Relaxed crystal structures

KNiO2 (P3121), relaxed in r2SCAN+U:
{"group": "P3_121", "cell": {"a": 5.692, "c": 6.473}, "sites": [["Ni", "3a", 0.4468, 0, "1/3"], ["K", "3b", 0.3457, 0, "5/6"], ["O", "6c", 0.4348, 0.2735, 0.1968]]}
